Relaxed structures: Si0.5Ge0.5/Si on Si0.53125Ge0.46875(001)

Each layer is strained to the substrate's lattice, and an alloy is one quasirandom cell.

Bulk Si0.5Ge0.5, strained in its (001) plane (Si0.5Ge0.5), relaxed in r2SCAN+rVV10:
{"group": "P2", "cell": {"a": 7.826, "b": 11.064, "c": 7.826, "beta": 90.0}, "sites": [["Ge", "1a", 0, 0.4372, 0], ["Ge", "1a", 0, 0.9323, 0], ["Ge", "1c", 0.5, 0.4425, 0], ["Ge", "1c", 0.5, 0.9377, 0], ["Ge", "2e", 0.0039, 0.5644, 0.7461], ["Ge", "2e", 0.004, 0.0604, 0.2539], ["Ge", "2e", 0.2519, 0.3152, 0.4961], ["Ge", "2e", 0.2522, 0.3098, 0.0039], ["Ge", "2e", 0.2538, 0.1851, 0.7479], ["Ge", "2e", 0.2539, 0.6899, 0.2519], ["Si", "1b", 0, 0.4375, 0.5], ["Si", "1b", 0, 0.9328, 0.5], ["Si", "1d", 0.5, 0.4423, 0.5], ["Si", "1d", 0.5, 0.9376, 0.5], ["Si", "2e", 0.2518, 0.8149, 0.5036], ["Si", "2e", 0.2522, 0.8101, 0.9964], ["Si", "2e", 0.2539, 0.1852, 0.2523], ["Si", "2e", 0.2539, 0.6898, 0.748], ["Si", "2e", 0.4964, 0.0606, 0.2538], ["Si", "2e", 0.4965, 0.5645, 0.7462]]}

A superlattice of the two layers (22 Ge and 74 Si atoms), relaxed in r2SCAN:
96
Lattice="7.8263 0 0 0 7.8263 0 0 0 32.6571" pbc="T T T"
Ge 0 0 0.717
Ge 3.913 0 0.695
Si 0 3.913 0.7
Si 3.913 3.913 0.683
Si 1.963 3.935 2.027
Si 5.863 3.891 2.027
Si 5.861 0.022 2.091
Si 1.965 7.804 2.091
Ge 1.983 1.974 3.422
Si 5.843 1.974 3.413
Si 1.983 5.852 3.413
Ge 5.843 5.853 3.422
Si 3.943 1.987 4.804
Ge 7.794 1.988 4.812
Ge 0.033 5.839 4.812
Si 3.884 5.839 4.804
Ge 0 0 6.223
Ge 3.913 0 6.16
Si 0 3.913 6.219
Si 3.913 3.913 6.162
Ge 1.975 0.031 7.635
Ge 1.972 3.882 7.575
Ge 5.854 3.944 7.575
Ge 5.851 7.795 7.635
Si 1.988 1.975 9.019
Ge 5.84 1.974 9.019
Ge 1.986 5.852 9.019
Si 5.839 5.851 9.019
Ge 0.032 1.989 10.403
Si 3.885 1.989 10.4
Si 3.941 5.838 10.4
Ge 7.794 5.837 10.403
Ge 0 0 11.82
Ge 3.913 0 11.759
Si 0 3.913 11.822
Si 3.913 3.913 11.767
Si 1.972 3.943 13.13
Si 5.854 3.883 13.13
Si 5.851 0.03 13.171
Si 1.975 7.797 13.171
Ge 1.99 1.965 14.505
Si 5.836 1.965 14.515
Si 1.99 5.861 14.515
Ge 5.836 5.862 14.505
Si 3.935 1.964 15.906
Ge 7.802 1.963 15.896
Ge 0.025 5.863 15.896
Si 3.891 5.862 15.906
Si 3.913 0 17.239
Si 3.913 3.913 17.248
Si 0 0 17.274
Si 0 3.913 17.284
Si 1.964 0.005 18.592
Si 1.964 3.908 18.601
Si 5.862 3.919 18.601
Si 5.862 7.821 18.592
Si 1.96 1.954 19.941
Si 5.866 1.954 19.932
Si 1.96 5.872 19.932
Si 5.866 5.872 19.941
Si 3.915 1.956 21.28
Si 7.825 1.956 21.274
Si 0.002 5.87 21.274
Si 3.911 5.87 21.28
Si 0 0 22.615
Si 3.913 0 22.618
Si 0 3.913 22.615
Si 3.913 3.913 22.619
Si 1.956 0 23.956
Si 5.87 0 23.956
Si 1.956 3.913 23.957
Si 5.87 3.913 23.957
Si 1.957 1.956 25.297
Si 5.87 1.956 25.297
Si 1.957 5.87 25.297
Si 5.87 5.87 25.297
Si 0 1.955 26.636
Si 3.913 1.955 26.637
Si 0 5.871 26.636
Si 3.913 5.871 26.637
Si 0 0 27.979
Si 3.913 0 27.981
Si 0 3.913 27.972
Si 3.913 3.913 27.975
Si 5.871 0.002 29.322
Si 1.955 3.915 29.312
Si 5.872 3.912 29.312
Si 1.955 7.825 29.322
Si 1.952 1.962 30.653
Si 5.874 1.962 30.662
Si 1.952 5.864 30.662
Si 5.874 5.864 30.653
Si 0.005 1.977 31.999
Si 3.908 1.978 31.985
Si 3.919 5.848 31.985
Si 7.821 5.849 31.999
